Re2Co3Zn (P-3m1)

This crystal was modelled from Mn2Co3Ga (P-3m1; itself a constructed crystal) by replacing Ga by Zn, then replacing Mn by Re.

The geometry is from r2SCAN (VASP, 500 eV cutoff) under symmetry constraints. Values from PBEsol (VASP) and the machine-learned potential SevenNet-0 follow a separate relaxation.

Computing times, on virtual CPUs of a shared Intel Xeon server
Method | k-points | One run
r2SCAN (VASP) | 9×9×3 | not given
r2SCAN (GPAW) | 9×9×3 | 6.5 min on 8 CPUs
PBEsol (VASP) | 9×9×3 | not given
HLE17 (VASP) | 9×9×3 | not given
SevenNet-0 | n/a | under 1 s on 1 CPU
PBEsol+DMFT (w2dynamics) | 10×10×4 | not given
One run is the wall time to compute the 12-atom cell from scratch, at fixed geometry with those k-points, plus any analysis of its bands, orbitals and charges, which differs between methods. DMFT's k-points and times are for primitive cells, which can have fewer atoms, and one run covers its bands and all the iterations of its loop.

r2SCAN tends to overstate a metal's moments. The density of states is a broadened average over interpolated bands, and can be 20% or more from the value at the Fermi level itself. Bulk Re2Co3Zn was computed with parallel spins. At its relaxed geometry under PBEsol, one antiparallel start ends about 35 meV per magnetic atom higher, and no other order was tried. That test may not hold for r2SCAN, which finds much larger moments. A review of the runs doubts the volume per atom, spin moment per atom, density of states and formation energy from PBEsol (VASP) and SevenNet-0, as this method may have relaxed the cell to another structure than the given one.

The crystal is trigonal (P-3m1). Its primitive cell in fractional coordinates:
a, b, c = 4.142, 4.142, 10.109 Å; α, β, γ = 90°, 90°, 120°
Re 0 0 0
Re 0 0 0.5
Re 0.3333 0.6667 0.1673
Re 0.6667 0.3333 0.8327
Co 0 0 0.2492
Co 0 0 0.7508
Co 0.3333 0.6667 0.4137
Co 0.6667 0.3333 0.5863
Co 0.3333 0.6667 0.9155
Co 0.6667 0.3333 0.0845
Zn 0.3333 0.6667 0.6626
Zn 0.6667 0.3333 0.3374

Method | Formation energy (eV/atom) | Spin moment per atom (μB) | Volume per atom (Å³) | Density of states within 0.4 eV of E_F (states/eV per atom)
r2SCAN | 0.141 | 1.00 | 12.52 | 0.60
PBEsol | 0.110 | 0.40 | 12.04 | 0.89
SevenNet-0 | 0.064 | n/a | 12.43 | n/a

It has no band gap in r2SCAN, and the states at the Fermi level are mainly Re d and Co d. Local-orbital BLYP in the program SIESTA disagrees on the density of states within 0.4 eV of E_F, giving 1.22 states/eV per atom. Dynamical mean-field theory (PBEsol+DMFT in w2dynamics; U = 7.3 eV and J = 0.88 eV on Co d) describes the paramagnet at 600 K. Such results depend on U and J. The paramagnet is a metal whose quasiparticles are damped, so its mass enhancement is rough. It has a mass enhancement of 1.9 and unscreened d moments of up to 0.8 μB.

At 0 K, SevenNet-0 finds almost no stiffness against one strain. In r2SCAN it is unstable against its elements.